Relaxed structures: P63/mmc Mg(0001) on Pnma NiSi(001)

10 cells of Mg(0001) on 5 of NiSi(001), with [14-50] along [120]; the film is strained by +1.0% and −1.5% in the plane and +0.2% along its normal. The learned potential PET-MAD placed the film on the substrate, for up to three pairs of terminations. DFT then relaxed up to 6 Å on each side of the interface, with the rest of the substrate held and the rest of the film rigid, and the same atoms of each slab alone.

The interface (Mg50Ni50Si50), relaxed in r2SCAN+rVV10:
150
Lattice="-6.657 5.109 0 -3.3285 -10.218 0 0 0 38.4" pbc="T T F"
Si -4.159 -9.282 6.757
Si -7.488 -4.173 6.757
Si -4.159 -4.173 6.757
Si -7.488 0.936 6.757
Si -4.159 0.936 6.757
Ni -5.825 -7.796 7.174
Ni -9.154 -2.687 7.174
Ni -5.825 -2.687 7.174
Ni -2.497 -2.687 7.174
Ni -5.825 2.421 7.174
Ni -9.153 -5.196 7.836
Ni -5.824 -5.196 7.836
Ni -2.496 -5.196 7.836
Ni -5.824 -0.087 7.836
Ni -2.496 -0.087 7.836
Si -7.489 -6.755 8.311
Si -4.161 -6.755 8.311
Si -7.489 -1.646 8.311
Si -4.161 -1.646 8.311
Si -0.832 -1.646 8.311
Si -9.153 -3.497 9.329
Si -5.825 -3.497 9.329
Si -2.496 -3.497 9.329
Si -5.825 1.612 9.329
Si -2.496 1.612 9.329
Ni -7.49 -5.085 9.884
Ni -4.161 -5.085 9.884
Ni -7.49 0.024 9.884
Ni -4.161 0.024 9.884
Ni -0.833 0.024 9.884
Ni -4.161 -7.619 10.544
Ni -7.489 -2.51 10.544
Ni -4.161 -2.51 10.544
Ni -0.832 -2.51 10.544
Ni -4.161 2.599 10.544
Si -5.824 -6.025 11.141
Si -2.496 -6.025 11.141
Si -5.824 -0.916 11.141
Si -2.496 -0.916 11.141
Si -5.824 4.193 11.141
Si -4.161 -9.304 12.056
Si -7.489 -4.195 12.056
Si -4.161 -4.195 12.056
Si -7.489 0.914 12.056
Si -4.161 0.914 12.056
Ni -5.825 -7.705 12.644
Ni -9.153 -2.595 12.644
Ni -5.825 -2.595 12.644
Ni -2.496 -2.595 12.644
Ni -5.825 2.513 12.644
Ni -9.153 -5.15 13.327
Ni -5.825 -5.15 13.327
Ni -2.496 -5.15 13.327
Ni -5.825 -0.041 13.327
Ni -2.496 -0.041 13.327
Si -7.489 -6.749 13.915
Si -4.161 -6.749 13.915
Si -7.489 -1.64 13.915
Si -4.161 -1.64 13.915
Si -0.832 -1.64 13.915
Si -9.148 -3.479 14.832
Si -5.815 -3.469 14.836
Si -2.502 -3.477 14.824
Si -2.502 1.624 14.839
Si -5.824 1.654 14.844
Ni -7.472 -5.07 15.437
Ni -4.166 -5.079 15.445
Ni -7.471 0.041 15.416
Ni -0.823 0.028 15.444
Ni -4.193 0.043 15.463
Ni -4.162 -7.656 16.075
Ni -7.482 -2.517 16.084
Ni -4.141 -2.524 16.09
Ni -0.871 -2.489 16.08
Ni -4.137 2.576 16.115
Si -5.818 -6.058 16.716
Si -2.486 -6.055 16.675
Si -5.832 -0.929 16.723
Si -2.531 -0.903 16.723
Si -5.795 4.163 16.697
Si -4.12 -9.39 17.632
Si -4.12 -4.266 17.646
Si -7.542 1.003 17.584
Si -7.475 -4.085 17.659
Si -4.222 0.969 17.748
Ni -5.636 -7.716 18.239
Ni -2.657 -7.733 18.188
Ni -5.664 -2.623 18.206
Ni -5.879 2.517 18.211
Ni -2.642 -2.576 18.259
Ni -8.992 -5.193 18.898
Ni -5.927 -5.179 18.89
Ni -2.321 -5.209 18.876
Ni -6.073 -0.076 18.902
Ni -2.509 -0.015 18.87
Si -7.504 -1.815 19.31
Si -7.437 -6.809 19.36
Si -4.117 -6.454 19.439
Si -0.848 -1.43 19.361
Si -4.242 -1.301 19.429
Mg -4.143 -3.85 20.403
Mg -4.085 -8.996 20.49
Mg -7.558 1.297 20.598
Mg -4.255 1.141 20.732
Mg -7.442 -4.045 20.848
Mg -5.852 3.751 21.45
Mg -5.711 -6.554 21.505
Mg -2.396 -6.368 21.49
Mg -5.946 -1.324 21.491
Mg -2.571 -1.26 21.48
Mg -4.08 -3.691 23.606
Mg -2.4 1.331 23.667
Mg -9.425 -4.647 23.831
Mg -7.719 0.349 23.845
Mg -7.124 -2.637 23.955
Mg -5.335 2.32 23.979
Mg -3.569 -6.742 24.124
Mg -6.538 -5.67 24.105
Mg -1.591 -1.741 24.135
Mg -4.623 -0.681 24.067
Mg -5.235 -7.103 26.606
Mg -8.231 -6.081 26.606
Mg -2.905 -5.059 26.606
Mg -5.901 -4.037 26.606
Mg -8.896 -3.016 26.606
Mg -3.571 -1.994 26.606
Mg -6.567 -0.972 26.606
Mg -1.241 0.05 26.606
Mg -4.237 1.072 26.606
Mg -7.232 2.093 26.606
Mg -3.453 -6.789 29.205
Mg -6.449 -5.767 29.205
Mg -9.444 -4.745 29.205
Mg -4.119 -3.724 29.205
Mg -7.114 -2.702 29.205
Mg -1.788 -1.68 29.205
Mg -4.784 -0.658 29.205
Mg -7.78 0.363 29.205
Mg -2.454 1.385 29.205
Mg -5.45 2.407 29.205
Mg -5.236 -7.103 31.825
Mg -8.231 -6.081 31.825
Mg -2.906 -5.059 31.825
Mg -5.901 -4.038 31.825
Mg -8.897 -3.016 31.825
Mg -3.571 -1.994 31.825
Mg -6.567 -0.972 31.825
Mg -1.241 0.05 31.825
Mg -4.237 1.071 31.825
Mg -7.233 2.093 31.825

The strained slab of P63/mmc Mg(0001) alone (Mg50), relaxed in r2SCAN+rVV10:
50
Lattice="-6.657 5.109 0 -3.3285 -10.218 0 0 0 24" pbc="T T F"
Mg -5.209 -7.083 6.721
Mg -8.205 -6.061 6.721
Mg -2.879 -5.039 6.722
Mg -5.875 -4.017 6.722
Mg -8.87 -2.996 6.722
Mg -3.545 -1.974 6.721
Mg -6.54 -0.952 6.723
Mg -1.215 0.07 6.723
Mg -4.21 1.091 6.721
Mg -7.206 2.113 6.723
Mg -3.418 -6.773 9.398
Mg -6.414 -5.752 9.398
Mg -9.409 -4.73 9.398
Mg -4.084 -3.708 9.398
Mg -7.08 -2.686 9.399
Mg -1.754 -1.664 9.399
Mg -4.75 -0.642 9.398
Mg -7.745 0.379 9.399
Mg -2.42 1.401 9.399
Mg -5.415 2.423 9.398
Mg -5.21 -7.082 11.998
Mg -8.206 -6.061 11.998
Mg -2.88 -5.039 11.998
Mg -5.876 -4.017 11.998
Mg -8.872 -2.995 11.998
Mg -3.546 -1.974 11.998
Mg -6.542 -0.952 11.998
Mg -1.216 0.07 11.998
Mg -4.212 1.092 11.998
Mg -7.207 2.114 11.998
Mg -3.428 -6.769 14.597
Mg -6.424 -5.747 14.597
Mg -9.419 -4.725 14.597
Mg -4.094 -3.703 14.597
Mg -7.089 -2.682 14.597
Mg -1.764 -1.66 14.597
Mg -4.759 -0.638 14.597
Mg -7.755 0.384 14.597
Mg -2.429 1.405 14.597
Mg -5.425 2.427 14.597
Mg -5.211 -7.083 17.217
Mg -8.206 -6.061 17.217
Mg -2.881 -5.039 17.217
Mg -5.876 -4.017 17.217
Mg -8.872 -2.995 17.217
Mg -3.546 -1.974 17.217
Mg -6.542 -0.952 17.217
Mg -1.216 0.07 17.217
Mg -4.212 1.092 17.217
Mg -7.208 2.114 17.217
